Relaxed structures: P63/mmc Hf(10-11) on P21/c Ba2TiO4(010)

7 cells of Hf(10-11) on 2 of Ba2TiO4(010), with [10-1-2] along [001]; the film is strained by +3.4% and −3.2% in the plane and −0.2% along its normal. The learned potential PET-MAD placed the film on the substrate, for up to three pairs of terminations. DFT then relaxed up to 6 Å on each side of the interface, with the rest of the substrate held and the rest of the film rigid, and the same atoms of each slab alone.

The interface (Ba40Hf70O80Ti20), relaxed in r2SCAN+rVV10:
210
Lattice="5.4697 10.4784 0 -12.191 0 0 0 0 44.8" pbc="T T F"
O -5.71 10.224 6.946
O 0.385 10.224 6.946
Ba -10.95 2.204 7.021
Ba -4.854 2.204 7.021
Ba -4.84 6.391 8.137
Ba 1.255 6.391 8.137
O -9.658 4.056 8.199
O -3.563 4.056 8.199
O -6.814 2.823 8.441
O -0.719 2.823 8.441
O -7.302 5.83 8.35
O -1.207 5.83 8.35
Ti -5.131 9.762 8.559
Ti 0.965 9.762 8.559
O -3.645 8.732 8.79
O 2.451 8.732 8.79
Ti -7.943 4.24 8.865
Ti -1.848 4.24 8.865
O -10.182 0.936 9.259
O -4.086 0.936 9.259
Ba -7.558 0.496 9.489
Ba -1.462 0.496 9.489
O -6.443 9.038 9.6
O -0.347 9.038 9.6
Ba -8.13 7.257 10.546
Ba -2.034 7.257 10.546
O -4.71 5.982 10.585
O 1.386 5.982 10.585
Ba -4.679 3.168 10.679
Ba 1.417 3.168 10.679
O -8.109 4.382 10.659
O -2.014 4.382 10.659
Ba -5.209 9.657 11.906
Ba 0.886 9.657 11.906
O -6.211 1.441 11.997
O -0.116 1.441 11.997
O -2.559 9.712 12.044
O 3.537 9.712 12.044
Ti -4.997 6.106 12.354
Ti 1.098 6.106 12.354
O -9.144 1.958 12.461
O -3.049 1.958 12.461
O -6.409 7.197 12.698
O -0.314 7.197 12.698
Ti -7.732 0.866 12.806
Ti -1.637 0.866 12.806
O -5.304 4.468 13.111
O 0.792 4.468 13.111
O -3.465 6.692 13.152
O 2.631 6.692 13.152
Ba -7.986 4.447 13.288
Ba -1.891 4.447 13.288
O -5.362 9.768 14.41
O 0.733 9.768 14.41
Ba -10.937 2.08 14.49
Ba -4.841 2.08 14.49
Ba -1.88 8.399 14.497
Ba 4.216 8.399 14.497
O -7.454 0.71 14.577
O -1.359 0.71 14.577
Ba -4.83 6.032 15.699
Ba 1.265 6.032 15.699
O -9.352 3.786 15.834
O -3.256 3.786 15.834
O -7.513 6.011 15.876
O -1.417 6.011 15.876
Ti -5.084 9.612 16.181
Ti 1.011 9.612 16.181
O -6.407 3.281 16.288
O -0.312 3.281 16.288
O -3.673 8.521 16.525
O 2.423 8.521 16.525
Ti -7.819 4.373 16.633
Ti -1.724 4.373 16.633
O -10.248 0.772 16.938
O -4.152 0.772 16.938
O -6.617 9.025 16.979
O -0.521 9.025 16.979
Ba -7.565 0.793 17.115
Ba -1.47 0.793 17.115
O -4.719 5.949 18.237
O 1.376 5.949 18.237
Ba -4.615 3.159 18.317
Ba 1.481 3.159 18.317
Ba -8.202 7.319 18.324
Ba -2.107 7.319 18.324
O -8.097 4.529 18.403
O -2.002 4.529 18.403
Ba -5.251 9.686 19.525
Ba 0.844 9.686 19.525
O -6.2 1.453 19.661
O -0.104 1.453 19.661
O -2.569 9.707 19.703
O 3.527 9.707 19.703
Ti -4.997 6.106 20.008
Ti 1.098 6.106 20.008
O -9.144 1.958 20.115
O -3.049 1.958 20.115
O -6.402 7.218 20.334
Ti -7.726 0.881 20.428
O -0.19 7.351 20.355
Ti -1.625 0.869 20.479
O -5.283 4.447 20.749
O 2.696 6.509 20.746
O -3.395 6.622 20.693
O 0.678 4.495 20.803
Ba -7.922 4.382 20.988
Ba -1.997 4.371 21.015
Ba -2.121 8.413 22.014
Ba 3.984 8.356 21.978
O -4.848 9.669 21.953
Ba -10.887 1.907 22.127
O -1.113 0.711 22.188
O -7.355 0.819 22.163
Ba -4.891 2.152 22.246
O 1.499 10.181 22.228
Ba 1.179 5.372 23.322
O -9.194 3.443 23.589
O -3.214 3.763 23.74
O 1.674 7.79 23.739
Ti -5.068 9.338 23.708
O -7.719 5.828 23.754
Ti 1.117 9.491 23.835
O -1.399 5.841 23.875
O -0.407 3.309 24.067
Ba -4.944 5.759 24.08
O -3.715 8.173 24.139
O -6.757 8.783 24.079
O -0.661 9.572 24.064
O -6.434 3.356 24.188
O -10.428 0.528 24.358
Ba -7.896 0.975 24.65
Ti -7.923 4.238 24.578
Ti -1.77 4.264 24.675
Ba -0.86 0.831 24.862
Ba 3.614 7.655 25.418
O 2.074 10.111 25.373
Ba -1.514 7.772 25.497
O -8.325 4.401 26.485
O -1.549 4.397 26.765
Hf 1.696 10.245 27.38
Hf -9.118 2.966 27.887
Hf 0.272 4.391 27.92
Hf -5.151 7.392 28.025
Hf -6.435 1.303 28.146
Hf -2.472 5.831 28.058
Hf -7.731 5.658 28.172
Hf -2.38 2.67 28.268
Hf 4.34 8.885 28.283
Hf 0.345 1.185 28.442
Hf -5.073 4.239 28.374
Hf 1.654 7.239 28.446
Hf -3.646 10.252 28.388
Hf -0.999 8.746 28.578
Hf -7.248 3.317 30.309
Hf 2.253 4.752 30.296
Hf -0.461 6.271 30.342
Hf -1.826 0.33 30.372
Hf -4.57 1.82 30.355
Hf -3.204 7.766 30.401
Hf -5.855 9.29 30.391
Hf -0.422 3.123 30.631
Hf -9.867 1.662 30.673
Hf -3.123 4.573 30.707
Hf -5.821 6.107 30.67
Hf 1.02 9.179 30.65
Hf -7.208 0.15 30.778
Hf 3.683 7.574 30.781
Hf 0.14 0.794 32.777
Hf -2.562 2.291 32.777
Hf -5.263 3.788 32.777
Hf -7.965 5.285 32.777
Hf 1.524 6.782 32.777
Hf -1.178 8.279 32.777
Hf -3.879 9.775 32.777
Hf -5.202 0.607 33.134
Hf -7.903 2.104 33.134
Hf 1.586 3.601 33.134
Hf -1.116 5.098 33.134
Hf -3.817 6.595 33.134
Hf -6.519 8.092 33.134
Hf 2.97 9.589 33.134
Hf -10.06 1.271 35.201
Hf -0.57 2.768 35.201
Hf -3.272 4.265 35.201
Hf -5.974 5.762 35.201
Hf 3.515 7.259 35.201
Hf 0.814 8.756 35.201
Hf -1.888 10.252 35.201
Hf -3.218 1.093 35.621
Hf -5.92 2.59 35.621
Hf -8.621 4.087 35.621
Hf 0.868 5.584 35.621
Hf -1.834 7.081 35.621
Hf -4.536 8.578 35.621
Hf 4.954 10.075 35.621
Hf -5.39 0.176 37.555
Hf -8.091 1.673 37.555
Hf 1.398 3.17 37.555
Hf -1.304 4.667 37.555
Hf -4.006 6.164 37.555
Hf -6.707 7.661 37.555
Hf 2.782 9.158 37.555
Hf -10.723 0.057 37.856
Hf -1.234 1.554 37.856
Hf -3.935 3.05 37.856
Hf -6.637 4.547 37.856
Hf 2.852 6.044 37.856
Hf 0.15 7.541 37.856
Hf -2.551 9.038 37.856

The strained slab of P63/mmc Hf(10-11) alone (Hf70), relaxed in r2SCAN+rVV10:
70
Lattice="5.4697 10.4784 0 -12.191 0 0 0 0 23.04" pbc="T T F"
Hf -6.548 1.375 6.614
Hf -9.25 2.872 6.614
Hf 0.24 4.369 6.614
Hf -2.462 5.866 6.614
Hf -5.164 7.363 6.614
Hf 4.325 8.86 6.614
Hf 1.623 10.357 6.614
Hf 0.305 1.256 6.953
Hf -2.396 2.753 6.952
Hf -5.098 4.25 6.953
Hf -7.8 5.747 6.953
Hf 1.689 7.243 6.952
Hf -1.012 8.741 6.953
Hf -3.714 10.237 6.952
Hf -1.873 0.307 8.899
Hf -4.574 1.804 8.899
Hf -7.276 3.301 8.899
Hf 2.213 4.798 8.899
Hf -0.489 6.295 8.899
Hf -3.19 7.791 8.899
Hf -5.892 9.288 8.899
Hf -7.225 0.131 9.259
Hf -9.927 1.628 9.259
Hf -0.438 3.125 9.259
Hf -3.139 4.622 9.259
Hf -5.841 6.119 9.259
Hf 3.648 7.616 9.259
Hf 0.947 9.113 9.259
Hf 0.122 0.826 11.339
Hf -2.58 2.323 11.339
Hf -5.281 3.82 11.339
Hf -7.983 5.316 11.339
Hf 1.506 6.813 11.339
Hf -1.196 8.31 11.339
Hf -3.897 9.807 11.339
Hf -5.219 0.639 11.696
Hf -7.921 2.136 11.696
Hf 1.568 3.633 11.696
Hf -1.133 5.13 11.696
Hf -3.835 6.627 11.696
Hf -6.537 8.123 11.696
Hf 2.952 9.62 11.696
Hf -10.077 1.303 13.763
Hf -0.588 2.8 13.763
Hf -3.29 4.296 13.763
Hf -5.992 5.793 13.763
Hf 3.498 7.29 13.763
Hf 0.796 8.787 13.763
Hf -1.906 10.284 13.763
Hf -3.236 1.125 14.183
Hf -5.937 2.622 14.183
Hf -8.639 4.119 14.183
Hf 0.85 5.615 14.183
Hf -1.852 7.112 14.183
Hf -4.553 8.609 14.183
Hf 4.936 10.106 14.183
Hf -5.407 0.208 16.117
Hf -8.109 1.705 16.117
Hf 1.38 3.202 16.117
Hf -1.322 4.699 16.117
Hf -4.023 6.196 16.117
Hf -6.725 7.693 16.117
Hf 2.764 9.19 16.117
Hf -10.741 0.088 16.418
Hf -1.251 1.585 16.418
Hf -3.953 3.082 16.418
Hf -6.655 4.579 16.418
Hf 2.834 6.076 16.418
Hf 0.133 7.573 16.418
Hf -2.569 9.07 16.418
